Relaxed point defects in La3InO6 (R-3)

Each is one defect in a periodic cell, named by the atoms that it adds and removes. Nearby atoms may have rearranged, and its site needn't be the most stable one. Unless it was free, the lattice is the bulk crystal's, which may come from another functional.

La in place of one O atom (In6La19O35, charge +2, atomic moments summing to 0.6 μB), loosely relaxed in r2SCAN:
60
Lattice="5.0589 -8.7624 0 -5.0589 -8.7624 0 0 0 -11.4394" pbc="T T T"
In 4.996 -8.72 -11.365
O 1.837 -12.083 -10.646
O -0.866 -10.072 -10.614
O -1.197 -13.406 -10.525
O 0.569 -1.572 -10.058
O 3.174 -8.497 -10.026
La -2.518 -5.559 -9.957
O -4.054 -7.385 -9.948
La 1.592 -3.688 -9.803
La 0.762 -8.513 -9.681
In -0.029 -11.839 -9.44
O 1.589 -6.118 -9.32
La 3.459 -10.814 -9.156
La -2.653 -9.117 -9.075
O -0.651 -4.225 -8.957
La -0.988 -15.275 -8.896
O -1.126 -7.288 -8.872
O 0.739 -13.607 -8.395
O -1.925 -11.436 -8.353
O 1.178 -10.36 -8.362
In 0.075 -5.838 -7.652
O 3.922 -10.235 -6.924
O -3.13 -9.037 -6.824
O -0.834 -15.64 -6.654
O 0.798 -7.42 -6.361
O -1.673 -5.575 -6.307
O 1.205 -4.509 -6.303
La 1.64 -9.632 -6.175
La 0.994 -13.979 -6.099
La -2.456 -11.318 -6.067
In -5.032 -8.762 -5.751
La -1.552 -7.818 -5.439
La -0.892 -3.446 -5.436
O 1.813 -11.856 -5.269
O -0.568 -9.999 -5.281
O -1.04 -13.031 -5.111
La 2.612 -6.144 -5.041
O -3.877 -7.217 -4.701
O 3.173 -8.536 -4.622
O 0.739 -1.79 -4.637
In 0.116 -11.575 -3.974
O -1.545 -7.563 -3.118
O -0.843 -3.816 -3.109
O 0.839 -13.268 -2.69
O -1.691 -11.246 -2.672
O 1.058 -10.357 -2.49
In -0.28 -5.843 -2.461
La 2.693 -8.74 -2.442
La -3.658 -6.868 -2.439
O 3.288 -6.304 -2.408
La 0.951 -2.325 -2.335
La 2.545 -12.13 -1.476
La -0.981 -9.263 -1.476
La -1.048 -13.008 -1.401
O 4.001 -10.215 -1.274
O -3.41 -8.981 -1.303
O -2.039 -5.668 -0.925
O 1.596 -4.021 -0.722
O 0.905 -8.172 -0.618
La 2.06 -6.322 -0.336

La in place of one O atom (In6La19O35, charge +4, atomic moments summing to 0.4 μB), relaxed in r2SCAN:
60
Lattice="5.0589 -8.7624 0 -5.0589 -8.7624 0 0 0 -11.4394" pbc="T T T"
In -4.997 -8.852 -11.381
O -1.169 -12.972 -10.769
O -0.637 -9.818 -10.694
O 1.978 -11.92 -10.576
La 0.894 -8.157 -10.235
O -3.814 -7.402 -10.179
La -2.354 -5.505 -9.974
O 0.699 -1.644 -10.036
La 1.624 -3.809 -9.915
La -0.711 -14.954 -9.768
O 3.424 -8.515 -9.832
In 0.081 -11.568 -9.501
La 3.547 -10.898 -9.114
La -2.47 -9.099 -9.083
O -0.904 -7.215 -9.047
O -0.535 -4.262 -8.947
O 2.003 -6.149 -8.802
O 0.736 -13.531 -8.53
O -1.824 -11.354 -8.434
O 1.327 -9.955 -8.281
La 2.669 -8.107 -7.624
In 0.051 -5.862 -7.622
O 3.797 -10.179 -6.775
O -3.041 -9.046 -6.78
O -1.729 -5.638 -6.364
O 0.75 -7.504 -6.287
La 0.97 -14.056 -6.232
La -2.48 -11.333 -6.169
O 1.05 -4.475 -6.247
La 1.444 -9.91 -5.562
In -4.927 -8.844 -5.589
La -1.567 -7.801 -5.287
La -0.935 -3.558 -5.287
O -1.072 -13.152 -5.206
O 1.691 -12.132 -5.106
O -0.762 -10.122 -5.013
La 2.357 -6.037 -5.04
O 3.105 -8.342 -4.684
O -3.881 -7.182 -4.641
O 0.708 -1.872 -4.601
In -0.096 -11.866 -3.766
O -1.289 -7.36 -2.999
O -0.777 -4.016 -3.002
O 1.852 -6.089 -2.914
O 1.157 -10.266 -2.779
O -1.807 -11.476 -2.516
O 0.601 -13.326 -2.385
La 2.616 -8.407 -2.293
La -3.542 -6.782 -2.276
La 0.879 -2.366 -2.291
In -0.087 -5.819 -1.891
La -0.985 -9.385 -1.638
La -1.646 -13.62 -1.5
La 2.443 -12.03 -1.487
O -3.36 -9.024 -1.38
O 3.926 -10.116 -1.246
O -0.754 -15.818 -0.952
O 0.715 -7.716 -0.973
O -1.981 -5.543 -0.823
O 1.136 -4.335 -0.727

La in place of one O atom (In6La19O35, charge -2, atomic moments summing to 1.5 μB), loosely relaxed in r2SCAN:
60
Lattice="5.0589 -8.7624 0 -5.0589 -8.7624 0 0 0 -11.4394" pbc="T T T"
O -1.264 -13.051 -10.689
O 2.178 -11.958 -10.661
O -3.825 -7.318 -10.655
O -0.841 -9.745 -10.485
O 0.62 -1.609 -10.312
O 3.388 -8.394 -10.164
La 0.89 -8.054 -10.062
La -2.354 -5.444 -9.988
La 1.548 -3.792 -9.941
La -0.676 -15.009 -9.602
La 3.523 -10.736 -9.201
In -0.154 -11.46 -9.104
La -2.746 -8.938 -9.033
O -1.032 -7.142 -9.019
O 1.883 -6.09 -8.913
O -0.581 -4.183 -8.918
O -2.462 -11.182 -8.416
O 1.454 -9.598 -8.446
O 1.107 -14.411 -8.334
In 0.038 -5.807 -7.642
La 3.086 -8.06 -7.448
O 3.471 -10.572 -6.842
O -2.597 -8.964 -6.674
O 0.722 -7.431 -6.434
O 1.088 -4.423 -6.26
O -1.638 -5.562 -6.245
La 0.985 -14.107 -6.099
La -2.415 -11.305 -6.13
La 1.273 -10.011 -6.062
In -4.641 -8.683 -5.706
La -0.956 -3.469 -5.352
La -1.333 -7.729 -5.156
La 2.306 -6.042 -5.093
O -1.084 -13.12 -5.042
O 1.699 -12.083 -4.947
O -0.733 -10.109 -4.827
O 2.487 -8.465 -4.707
O 0.836 -1.861 -4.679
O -3.53 -7.036 -4.505
In -0.045 -11.801 -3.665
O -0.712 -4.077 -3.05
O 1.876 -6.09 -2.896
O -1.153 -7.46 -2.842
O -1.78 -11.54 -2.37
La 2.459 -8.474 -2.427
La 0.93 -2.417 -2.37
O 0.621 -13.364 -2.317
O 1.007 -10.39 -2.336
La -3.464 -6.806 -2.196
In -0.022 -5.856 -1.868
La -1.6 -13.715 -1.453
La 2.517 -12.065 -1.505
O 3.949 -10.157 -1.497
O -3.363 -9.109 -1.523
O -0.742 -15.952 -1.444
La -0.996 -9.442 -1.392
O 0.74 -7.718 -0.883
O -1.888 -5.554 -0.851
O 1.138 -4.34 -0.783
In 5.024 -8.816 -0.156

In in place of one O atom (In7La18O35, charge +1), loosely relaxed in r2SCAN:
60
Lattice="5.0589 -8.7624 0 -5.0589 -8.7624 0 0 0 -11.4394" pbc="T T T"
O -1.233 -13.104 -10.748
O 1.858 -11.97 -10.641
O -0.802 -9.812 -10.616
O 3.281 -8.513 -10.24
O -3.982 -7.37 -10.174
O 0.617 -1.569 -10.073
La 1.502 -3.78 -9.973
La 0.907 -8.145 -9.946
La -2.536 -5.464 -9.906
In -0.059 -11.656 -9.576
La -1.004 -15.086 -9.538
La 3.396 -10.739 -9.225
La -2.554 -9.076 -9.087
O 1.717 -5.995 -9.089
O -1.107 -7.166 -9.02
O -0.702 -4.16 -9.019
O -1.956 -11.397 -8.476
O 1.099 -10.154 -8.492
O 0.571 -13.58 -8.42
In -0.016 -5.777 -7.716
O 3.605 -10.414 -6.901
In 3.832 -8.231 -6.911
O -2.708 -9.035 -6.698
O 0.602 -7.403 -6.424
O 1.029 -4.402 -6.351
O -1.735 -5.511 -6.347
La -2.36 -11.387 -6.177
La 1.324 -9.804 -6.184
La 0.992 -14.018 -6.12
In -4.38 -8.803 -5.265
La -0.958 -3.451 -5.325
O 1.673 -12.007 -5.163
La -1.351 -7.695 -5.187
La 2.227 -6.096 -5.181
O -1.071 -13.194 -5.139
O -0.679 -10.103 -4.989
O 2.659 -8.397 -4.757
O 0.94 -2.002 -4.581
O -3.516 -7.001 -4.468
In 0.002 -11.742 -3.751
O 1.863 -6.091 -2.957
O -0.746 -4.057 -3.029
O -1.135 -7.399 -2.877
O 0.674 -13.32 -2.427
O -1.729 -11.488 -2.448
O 1.098 -10.336 -2.449
La 2.518 -8.424 -2.347
La 0.953 -2.414 -2.272
La -3.43 -6.755 -2.159
In -0.014 -5.848 -1.816
La -1.568 -13.677 -1.547
La 2.508 -12.036 -1.492
La -0.93 -9.392 -1.473
O 3.978 -10.151 -1.396
O -3.333 -9.048 -1.368
O -0.675 -15.886 -1.306
O 0.773 -7.694 -0.801
O 1.18 -4.311 -0.793
O -1.909 -5.535 -0.73
In 0.001 -0.04 -0.048

In in place of one O atom (In7La18O35, charge +3), loosely relaxed in r2SCAN:
60
Lattice="5.0589 -8.7624 0 -5.0589 -8.7624 0 0 0 -11.4394" pbc="T T T"
In -5.029 -8.799 -11.294
O -1.277 -12.883 -10.877
O -0.599 -9.803 -10.669
O 1.917 -12.042 -10.622
La 1.472 -3.764 -9.968
La 1.032 -8.122 -9.934
La -2.459 -5.569 -9.928
La -0.99 -14.846 -9.763
O 3.454 -8.52 -9.791
O -3.993 -7.496 -9.777
O 0.61 -1.532 -9.8
In 0.016 -11.628 -9.572
La 3.374 -10.896 -9.117
La -2.32 -9.189 -9.143
O -0.963 -7.238 -8.954
O 1.818 -5.971 -9.007
O -0.687 -4.27 -8.967
O 0.62 -13.529 -8.533
O -1.895 -11.435 -8.455
O 1.18 -10.136 -8.409
In -0.15 -17.068 -7.898
In 0.049 -5.83 -7.626
O -3.227 -9.041 -6.869
O 3.931 -10.222 -6.841
O 0.664 -7.435 -6.259
O -1.773 -5.594 -6.333
La 0.948 -13.941 -6.224
La -2.493 -11.342 -6.175
O 1.055 -4.463 -6.249
La 1.554 -9.662 -6.133
O 1.717 -11.929 -5.251
La -1.567 -7.79 -5.297
La -0.953 -3.55 -5.263
O -1.081 -13.104 -5.199
O -0.664 -10.042 -5.223
La 2.412 -6.154 -5.213
In 0.039 -0.101 -5.243
O -3.919 -7.165 -4.604
O 3.152 -8.408 -4.533
O 0.752 -1.896 -4.525
In 0.008 -11.638 -3.869
O -1.276 -7.344 -3.001
O 1.872 -6.095 -3.013
O -0.786 -3.995 -2.97
O -1.767 -11.353 -2.579
O 0.645 -13.273 -2.536
O 1.105 -10.243 -2.532
La -3.532 -6.743 -2.263
La 2.548 -8.367 -2.209
La 0.897 -2.316 -2.236
In -0.053 -5.817 -1.881
La -1.607 -13.543 -1.651
La 2.442 -12.031 -1.479
La -0.933 -9.318 -1.511
O 3.941 -10.09 -1.182
O -3.347 -8.967 -1.205
O -0.701 -15.732 -0.899
O 0.749 -7.618 -0.8
O -1.997 -5.594 -0.786
O 1.148 -4.258 -0.815

In in place of one O atom (In7La18O35, charge +5), loosely relaxed in r2SCAN:
60
Lattice="5.0589 -8.7624 0 -5.0589 -8.7624 0 0 0 -11.4394" pbc="T T T"
In -5.001 -8.805 -11.328
O -1.196 -13.061 -10.685
O -0.684 -9.828 -10.669
O 2.005 -11.927 -10.553
La 0.896 -8.131 -10.121
O -3.848 -7.35 -10.119
O 0.682 -1.632 -9.995
La -2.328 -5.48 -9.921
La 1.59 -3.809 -9.894
O 3.412 -8.464 -9.684
In 0.044 -11.607 -9.59
La -0.707 -14.943 -9.456
La 3.54 -10.828 -9.112
La -2.469 -9.094 -9.1
O -0.93 -7.211 -8.943
O -0.525 -4.21 -8.833
O 1.937 -6.229 -8.693
O 1.265 -9.969 -8.505
O 0.812 -13.427 -8.417
O -1.8 -11.354 -8.366
In 2.709 -8.056 -7.645
In 0.062 -5.876 -7.555
O -3.008 -9.017 -6.798
O -0.793 -15.79 -6.682
O 3.543 -9.84 -6.653
O 1.027 -7.682 -6.296
La 1.085 -10.179 -6.238
O -1.655 -5.69 -6.234
O 1.053 -4.499 -6.151
La 0.964 -14.102 -6.147
La -2.534 -11.323 -6.12
In -4.834 -8.791 -5.761
O -1.041 -13.041 -5.193
La -1.527 -7.808 -5.158
La 2.467 -5.986 -5.155
La -0.995 -3.553 -5.191
O 1.698 -12.08 -5.094
O -0.812 -10.094 -4.968
O -3.881 -7.28 -4.555
O 0.59 -1.804 -4.636
In -0.044 -11.779 -3.703
O 1.95 -6.214 -2.971
O -0.738 -4.031 -2.977
O -1.261 -7.346 -2.928
O -1.825 -11.484 -2.48
O 1.117 -10.296 -2.543
O 0.607 -13.346 -2.386
La 0.884 -2.335 -2.264
La 2.529 -8.429 -2.159
La -3.534 -6.792 -2.192
In -0.042 -5.829 -1.868
La -1.629 -13.665 -1.47
La -0.99 -9.396 -1.55
La 2.463 -12.061 -1.435
O -3.363 -9.036 -1.303
O 3.91 -10.114 -1.153
O -0.785 -15.884 -0.974
O 0.75 -7.704 -0.9
O -1.942 -5.563 -0.764
O 1.154 -4.345 -0.722

In in place of one O atom (In7La18O35, charge -1, atomic moments summing to 1 μB), loosely relaxed in r2SCAN:
60
Lattice="5.0589 -8.7624 0 -5.0589 -8.7624 0 0 0 -11.4394" pbc="T T T"
O -1.216 -12.972 -10.831
O 1.912 -11.924 -10.605
O -0.839 -9.783 -10.553
O 3.203 -8.536 -10.491
O -3.909 -7.346 -10.335
O 0.647 -1.562 -10.131
La 1.537 -3.762 -9.976
La 0.914 -8.168 -9.859
La -2.499 -5.432 -9.889
La -0.962 -15.056 -9.823
In -0.041 -11.612 -9.541
O 1.748 -5.999 -9.153
La 3.462 -10.693 -9.125
La -2.631 -9.037 -9.005
O -1.116 -7.176 -8.975
O -0.639 -4.179 -9.035
O 0.575 -13.533 -8.523
O -1.973 -11.377 -8.447
O 1.134 -10.155 -8.445
In 0.038 -5.802 -7.705
In 4.063 -7.922 -7.312
O 3.598 -10.785 -6.847
O -2.758 -9.103 -6.639
O 0.621 -7.434 -6.402
O -1.761 -5.608 -6.407
O 1.097 -4.504 -6.32
La 0.953 -14.026 -6.185
La -2.351 -11.425 -6.134
La 1.571 -9.778 -6.104
In -4.614 -8.848 -5.331
La -0.948 -3.615 -5.308
La -1.383 -7.788 -5.211
O -1.057 -13.202 -5.056
O 1.703 -12.064 -5.075
O -0.597 -10.123 -5.058
La 2.317 -6.251 -5.15
O 0.891 -2.036 -4.614
O -3.577 -7.043 -4.51
O 2.476 -8.458 -4.382
In 0.043 -11.701 -3.753
O -0.774 -4.069 -2.956
O -1.158 -7.39 -2.883
O 1.847 -6.045 -2.907
O -1.744 -11.42 -2.506
O 0.681 -13.285 -2.399
O 1.021 -10.336 -2.297
La 0.928 -2.411 -2.323
La -3.441 -6.719 -2.211
La 2.442 -8.376 -2.132
In -0.039 -5.826 -1.792
La -1.577 -13.602 -1.629
O 4.004 -10.148 -1.461
O -3.369 -9.032 -1.461
La 2.499 -12.009 -1.444
La -0.99 -9.364 -1.406
O -0.663 -15.791 -1.267
O 1.184 -4.268 -0.79
O 0.633 -7.626 -0.7
O -1.937 -5.515 -0.723
In 0.024 -0.057 -0.102

In in place of one O atom (In7La18O35, charge -3), loosely relaxed in r2SCAN:
60
Lattice="5.0589 -8.7624 0 -5.0589 -8.7624 0 0 0 -11.4394" pbc="T T T"
O -1.201 -13.008 -10.781
O 1.915 -11.879 -10.622
O 3.162 -8.499 -10.602
O -0.87 -9.767 -10.529
O -3.934 -7.281 -10.454
O 0.648 -1.539 -10.202
La 1.536 -3.733 -9.987
La -2.536 -5.391 -9.902
La 0.904 -8.158 -9.813
La -0.98 -15.08 -9.642
In -0.054 -11.584 -9.536
O 1.686 -5.973 -9.199
La 3.482 -10.625 -9.108
O -0.645 -4.167 -9.09
O -1.174 -7.157 -9
La -2.755 -8.966 -8.933
O 0.601 -13.431 -8.496
O -2.022 -11.343 -8.462
O 1.109 -10.134 -8.448
In 0.008 -5.785 -7.74
In 4.154 -7.901 -7.303
O 3.452 -11.058 -6.904
O -2.662 -9.153 -6.578
O 0.604 -7.444 -6.496
O -1.737 -5.635 -6.397
O 1.122 -4.525 -6.374
La 0.953 -14.048 -6.179
La -2.3 -11.468 -6.143
La 1.63 -9.805 -6.119
In -4.583 -8.893 -5.363
La -0.918 -3.662 -5.293
La -1.319 -7.827 -5.201
La 2.316 -6.296 -5.214
O -1.033 -13.204 -4.995
O -0.552 -10.158 -5.047
O 1.759 -12.073 -4.934
O 0.961 -2.134 -4.636
O -3.514 -7.05 -4.527
O 2.224 -8.442 -4.336
In 0.06 -11.695 -3.71
O -1.135 -7.391 -2.863
O 1.871 -6.014 -2.894
O -0.755 -4.078 -2.932
O -1.727 -11.423 -2.452
O 0.689 -13.282 -2.342
La 0.946 -2.407 -2.342
O 0.996 -10.334 -2.21
La -3.426 -6.712 -2.237
La 2.41 -8.354 -2.11
In -0.021 -5.817 -1.78
La -1.556 -13.625 -1.592
O 4.015 -10.136 -1.521
O -3.366 -9.03 -1.497
O -0.649 -15.829 -1.427
La 2.516 -11.988 -1.442
La -1 -9.353 -1.357
O 1.201 -4.246 -0.795
O 0.61 -7.602 -0.667
O -1.921 -5.493 -0.725
In 0.005 -0.02 -0.147

In in place of one O atom (In7La18O35, charge +2, atomic moments summing to 0.7 μB), loosely relaxed in r2SCAN:
60
Lattice="5.0589 -8.7624 0 -5.0589 -8.7624 0 0 0 -11.4394" pbc="T T T"
O -1.219 -13.098 -10.76
O -0.672 -9.845 -10.692
O 1.907 -11.987 -10.642
O 3.31 -8.509 -10.16
O -3.945 -7.38 -10.146
O 0.645 -1.613 -10.11
La 0.949 -8.142 -9.936
La -2.471 -5.486 -9.923
La 1.529 -3.835 -9.937
In 0.001 -11.652 -9.571
La -0.95 -15.058 -9.536
La -2.473 -9.141 -9.261
La 3.449 -10.78 -9.232
O -1.049 -7.212 -8.963
O -0.656 -4.212 -8.976
O 1.809 -6.055 -8.933
O 0.638 -13.541 -8.479
O -1.916 -11.399 -8.495
O 1.199 -10.133 -8.459
In 0.016 -5.818 -7.642
In -0.101 -17.209 -7.11
O 3.879 -10.321 -6.916
O -3.095 -9.043 -6.947
O 0.639 -7.422 -6.275
O -1.752 -5.555 -6.328
O 1.061 -4.436 -6.283
La 0.976 -13.884 -6.183
La -2.49 -11.293 -6.21
La 1.546 -9.665 -6.187
La -1.577 -7.785 -5.334
La -0.927 -3.479 -5.306
O -1.09 -13.086 -5.216
O 1.733 -11.885 -5.207
O -0.662 -10.038 -5.209
La 2.366 -6.117 -5.207
O -3.876 -7.071 -4.674
O 3.014 -8.397 -4.615
O 0.795 -1.89 -4.575
In 5.053 -8.753 -4.139
In -0.008 -11.637 -3.86
O -1.248 -7.34 -3.023
O 1.875 -6.065 -2.998
O -0.754 -4 -2.992
O 0.663 -13.266 -2.537
O -1.75 -11.406 -2.545
O 1.078 -10.25 -2.513
La 2.478 -8.339 -2.172
La -3.459 -6.692 -2.214
La 0.936 -2.403 -2.197
In -0.045 -5.809 -1.889
La -1.553 -13.598 -1.579
La 2.459 -11.998 -1.509
La -0.953 -9.33 -1.54
O 3.936 -10.127 -1.303
O -3.307 -8.994 -1.299
O -0.682 -15.794 -1.192
O 0.684 -7.608 -0.795
O -1.947 -5.53 -0.782
O 1.194 -4.314 -0.782
In -5.047 -8.773 -0.02

In in place of one O atom (In7La18O35, charge +4, atomic moments summing to 0.6 μB), loosely relaxed in r2SCAN:
60
Lattice="5.0589 -8.7624 0 -5.0589 -8.7624 0 0 0 -11.4394" pbc="T T T"
In -5.03 -8.794 -11.297
O -1.308 -12.924 -10.819
O -0.559 -9.819 -10.705
O 1.879 -12.085 -10.649
La 1.06 -8.099 -9.97
La -2.457 -5.601 -9.948
La 1.453 -3.757 -9.941
La -0.98 -14.86 -9.676
O 3.464 -8.52 -9.737
O -3.979 -7.519 -9.744
O 0.576 -1.473 -9.659
In 0 -11.656 -9.579
La 3.272 -10.954 -9.16
La -2.207 -9.199 -9.184
O -0.929 -7.241 -8.966
O 1.818 -5.954 -8.991
O -0.718 -4.271 -8.965
O 0.636 -13.539 -8.516
O -1.89 -11.418 -8.453
O 1.151 -10.144 -8.424
In -0.003 -17.422 -8.105
In 0.044 -5.82 -7.616
O 3.948 -10.126 -6.876
O -3.268 -9.003 -6.887
O -1.763 -5.575 -6.319
O 1.049 -4.436 -6.255
La 0.963 -13.913 -6.205
La -2.492 -11.332 -6.169
O 0.655 -7.413 -6.244
La 1.53 -9.632 -6.14
O 1.722 -11.903 -5.26
La -1.575 -7.764 -5.289
La -0.948 -3.532 -5.253
In 0.034 -0.084 -5.264
O -1.084 -13.084 -5.219
O -0.674 -10.021 -5.225
La 2.386 -6.115 -5.172
O 3.158 -8.369 -4.571
O -3.949 -7.145 -4.639
O 0.746 -1.874 -4.532
In -0.001 -11.635 -3.871
O -1.293 -7.333 -3.006
O 1.875 -6.084 -2.979
O -0.775 -3.994 -2.978
O -1.766 -11.361 -2.573
O 1.119 -10.237 -2.558
O 0.637 -13.282 -2.547
La -3.546 -6.746 -2.27
La 2.558 -8.374 -2.222
La 0.905 -2.318 -2.237
In -0.055 -5.809 -1.874
La -1.606 -13.543 -1.606
La 2.439 -12.041 -1.504
La -0.923 -9.312 -1.546
O -3.336 -8.98 -1.165
O 3.934 -10.102 -1.13
O -0.701 -15.737 -0.865
O 0.759 -7.617 -0.816
O -2.005 -5.604 -0.799
O 1.134 -4.24 -0.785

In in place of one O atom (In7La18O35, charge -2, atomic moments summing to 0.5 μB), loosely relaxed in r2SCAN:
60
Lattice="5.0589 -8.7624 0 -5.0589 -8.7624 0 0 0 -11.4394" pbc="T T T"
O -1.204 -13.001 -10.804
O 1.913 -11.901 -10.605
O -0.865 -9.781 -10.538
O 3.182 -8.511 -10.525
O -3.908 -7.298 -10.445
O 0.651 -1.56 -10.192
La 1.538 -3.747 -9.985
La -2.522 -5.407 -9.894
La 0.884 -8.164 -9.839
La -0.98 -15.086 -9.73
In -0.053 -11.602 -9.531
O 1.694 -5.986 -9.199
La 3.482 -10.647 -9.119
La -2.724 -8.994 -8.952
O -1.163 -7.164 -8.983
O -0.652 -4.154 -9.047
O 0.573 -13.503 -8.501
O -2.006 -11.357 -8.452
O 1.131 -10.147 -8.453
In 0.018 -5.788 -7.727
In 4.151 -7.939 -7.326
O 3.552 -10.829 -6.852
O -2.659 -9.13 -6.588
O 0.617 -7.437 -6.473
O -1.751 -5.612 -6.401
O 1.104 -4.506 -6.352
La 0.941 -14.065 -6.164
La -2.317 -11.448 -6.133
La 1.582 -9.778 -6.117
In -4.564 -8.866 -5.352
La -0.939 -3.622 -5.316
La -1.329 -7.807 -5.192
La 2.303 -6.278 -5.19
O 1.718 -12.08 -5.052
O -1.05 -13.217 -5.019
O -0.564 -10.147 -5.037
O 0.926 -2.072 -4.627
O -3.524 -7.057 -4.503
O 2.3 -8.451 -4.349
In 0.061 -11.705 -3.735
O -0.767 -4.074 -2.961
O -1.142 -7.396 -2.855
O 1.864 -6.03 -2.894
O -1.737 -11.427 -2.486
O 0.696 -13.288 -2.381
La 0.934 -2.412 -2.335
O 1.009 -10.348 -2.244
La -3.427 -6.719 -2.201
La 2.417 -8.364 -2.116
In -0.025 -5.821 -1.786
La -1.563 -13.613 -1.616
O 4.005 -10.139 -1.49
O -3.37 -9.039 -1.496
La 2.512 -12 -1.434
La -0.996 -9.371 -1.378
O -0.665 -15.811 -1.337
O 1.193 -4.259 -0.796
O 0.619 -7.621 -0.678
O -1.916 -5.494 -0.719
In 0.015 -0.041 -0.13

In in place of one O atom (In7La18O35, charge -4, atomic moments summing to 0.5 μB), relaxed in r2SCAN:
60
Lattice="5.0589 -8.7624 0 -5.0589 -8.7624 0 0 0 -11.4394" pbc="T T T"
O -1.227 -13.068 -10.788
O 1.908 -11.916 -10.62
O -0.797 -9.819 -10.623
O 3.201 -8.518 -10.421
O -3.936 -7.281 -10.377
O 0.64 -1.594 -10.164
La 1.521 -3.771 -10.022
La 0.906 -8.182 -9.921
La -2.537 -5.415 -9.895
La -0.981 -15.131 -9.566
In -0.059 -11.626 -9.57
O 1.711 -6.021 -9.187
La 3.488 -10.644 -9.101
La -2.647 -9.033 -9.061
O -1.099 -7.147 -9.105
O -0.65 -4.158 -9.084
O 0.581 -13.471 -8.521
O -2.015 -11.44 -8.528
O 1.111 -10.125 -8.491
In 0.016 -5.809 -7.77
In 4.612 -8.134 -7.139
O 3.424 -10.883 -6.864
O -2.28 -9.136 -6.87
O 0.603 -7.429 -6.451
O -1.762 -5.584 -6.535
O 1.107 -4.524 -6.43
La 0.919 -13.999 -6.171
La -2.391 -11.343 -6.162
La 1.492 -9.773 -6.148
La -1.479 -7.756 -5.285
La 2.333 -6.26 -5.276
La -0.931 -3.622 -5.343
O -1.097 -13.142 -5.066
O 1.696 -12.025 -5.009
O -0.618 -10.09 -4.925
O 0.916 -2.25 -4.671
In -0.009 -17.385 -4.531
O -3.461 -6.695 -4.489
O 2.395 -8.485 -4.443
In 0.018 -11.717 -3.724
O 1.877 -6.07 -2.972
O -0.783 -4.066 -2.976
O -1.177 -7.404 -2.89
O -1.756 -11.427 -2.445
La 0.911 -2.315 -2.394
O 0.632 -13.292 -2.341
O 1.064 -10.351 -2.28
La 2.523 -8.405 -2.192
La -3.488 -6.762 -2.213
In -0.03 -5.831 -1.855
La -1.613 -13.64 -1.584
La 2.508 -12.045 -1.45
La -0.954 -9.356 -1.466
O 3.974 -10.204 -1.316
O -3.289 -9.049 -1.296
O -0.709 -15.799 -1.207
O 0.693 -7.619 -0.761
O 1.161 -4.261 -0.848
O -1.919 -5.534 -0.73
In 0.012 -0.037 -0.066

In in place of one La atom (In7La17O36, charge -2), loosely relaxed in r2SCAN:
60
Lattice="5.0589 -8.7624 0 -5.0589 -8.7624 0 0 0 -11.4394" pbc="T T T"
O -1.201 -12.789 -10.845
O 1.96 -11.939 -10.669
O -0.71 -9.749 -10.576
O 3.195 -8.762 -10.392
O -3.765 -7.478 -10.342
O 0.661 -1.658 -10.109
La 1.004 -8.099 -9.945
La -2.577 -5.497 -9.939
La 1.622 -3.885 -9.93
In 0.02 -11.621 -9.528
La 3.494 -10.763 -9.131
La -2.563 -9.1 -9.109
In -0.951 -15.234 -9.037
O -0.695 -4.21 -8.96
O -1.151 -7.206 -8.879
O 1.611 -6.044 -8.945
O 0.871 -13.279 -8.369
O -1.927 -11.38 -8.389
O 1.219 -10.073 -8.429
In -0.046 -5.825 -7.61
O 3.842 -10.305 -6.796
O -3.126 -9.039 -6.779
O -0.733 -15.738 -6.669
O 0.647 -7.46 -6.255
O 1.059 -4.452 -6.263
La 0.901 -14.03 -6.19
O -1.753 -5.602 -6.242
La -2.5 -11.326 -6.129
La 1.557 -9.7 -6.138
In 5.05 -8.764 -5.679
La -1.568 -7.828 -5.281
La 2.488 -6.209 -5.297
La -0.96 -3.506 -5.303
O -1.081 -13.064 -5.156
O -0.652 -10.068 -5.154
O 1.727 -11.927 -5.132
O 3.078 -8.523 -4.574
O -3.819 -7.245 -4.561
O 0.716 -1.823 -4.621
In 0.005 -11.695 -3.815
O -1.198 -7.417 -2.981
O 1.925 -6.127 -3.007
O -0.728 -4.064 -3.03
O 0.671 -13.318 -2.484
O -1.735 -11.461 -2.528
O 1.058 -10.318 -2.452
La 2.55 -8.414 -2.27
La -3.484 -6.798 -2.276
La 0.95 -2.378 -2.332
In 0.002 -5.854 -1.899
La -1.53 -13.672 -1.457
La 2.504 -12.049 -1.489
O -0.641 -15.929 -1.42
O 4.018 -10.179 -1.446
La -0.946 -9.385 -1.434
O -3.324 -9.071 -1.404
O 0.701 -7.654 -0.814
O -1.919 -5.542 -0.808
O 1.202 -4.338 -0.801
In -0.004 -0.008 -0.014
